Relaxed structures: Si0.375Ge0.625/Si0.8125Ge0.1875 on Ge(001)

Each layer is strained to the substrate's lattice, and an alloy is one quasirandom cell.

A superlattice of the two layers (Ge37Si59), relaxed in r2SCAN:
96
Lattice="7.9903 0 0 0 7.9903 0 0 0 32.4708" pbc="T T T"
Si 3.985 4 0.646
Si 0.012 4.006 0.661
Si 4.021 7.986 0.673
Si 7.967 7.98 0.688
Si 5.989 0.018 2.019
Ge 2.004 4.034 2.024
Ge 5.989 3.974 2.004
Ge 2.004 7.952 2.029
Ge 1.997 2.003 3.398
Si 5.993 1.974 3.365
Si 2.024 5.988 3.433
Ge 5.967 6.016 3.4
Ge 4.032 1.999 4.759
Ge 7.954 1.998 4.77
Ge 0.024 5.99 4.785
Si 3.975 5.991 4.774
Ge 3.992 7.968 6.147
Ge 0.004 0.004 6.19
Ge 4.024 4.017 6.166
Ge 7.963 3.989 6.208
Ge 2.013 0.029 7.594
Ge 2.012 3.967 7.593
Si 5.98 4.002 7.57
Ge 5.979 7.982 7.57
Si 2.03 1.996 8.982
Ge 5.961 2.025 8.951
Ge 2.025 5.995 8.99
Ge 5.964 5.963 8.959
Ge 0.024 2 10.34
Si 3.975 2 10.337
Si 4.008 5.991 10.362
Ge 7.976 5.992 10.367
Si 4.022 0.006 11.665
Si 7.965 0.003 11.715
Si 0.001 3.994 11.705
Si 3.994 3.99 11.655
Si 5.981 0.028 13.028
Ge 2.011 4.024 13.035
Ge 5.98 3.965 13.04
Ge 2.011 7.963 13.034
Ge 2.004 2.001 14.419
Si 5.986 1.964 14.399
Si 2.029 5.991 14.427
Ge 5.961 6.027 14.408
Ge 4.026 1.99 15.804
Ge 7.958 1.991 15.796
Ge 0.028 5.998 15.783
Si 3.969 5.998 15.789
Si 4.02 4.026 17.125
Si 7.963 4.001 17.144
Si 3.964 7.959 17.138
Si 0.028 7.985 17.157
Ge 2.002 3.995 18.48
Si 5.987 4.032 18.466
Si 2.001 7.989 18.495
Ge 5.986 7.953 18.468
Si 2.004 1.975 19.836
Ge 5.984 2.024 19.828
Si 1.999 6.014 19.835
Si 5.99 5.967 19.838
Si 7.987 5.991 21.142
Si 0.023 1.998 21.16
Si 3.97 1.998 21.182
Si 3.997 5.991 21.155
Si 0.004 4 22.465
Si 3.991 4.002 22.486
Si 3.998 7.983 22.484
Si 7.986 7.984 22.463
Si 6.002 0 23.797
Si 1.988 4.024 23.782
Si 6.002 3.995 23.798
Si 1.988 7.963 23.781
Ge 1.969 2.002 25.116
Si 6.019 1.994 25.118
Si 1.969 5.989 25.113
Si 6.019 5.996 25.114
Ge 4.022 1.999 26.489
Si 7.964 1.999 26.484
Si 0.002 5.993 26.456
Ge 3.991 5.993 26.459
Si 4.018 4.004 27.834
Si 7.966 4.004 27.788
Si 0.023 7.984 27.783
Si 3.971 7.984 27.83
Si 6.002 4.025 29.138
Si 1.987 7.989 29.148
Ge 6.002 7.961 29.136
Ge 1.987 3.997 29.16
Si 1.99 1.966 30.501
Ge 6.001 2.024 30.505
Si 1.992 6.024 30.504
Si 5.999 5.969 30.498
Si 3.967 1.992 31.831
Si 4.002 5.998 31.809
Si 7.984 5.998 31.82
Si 0.03 1.992 31.852
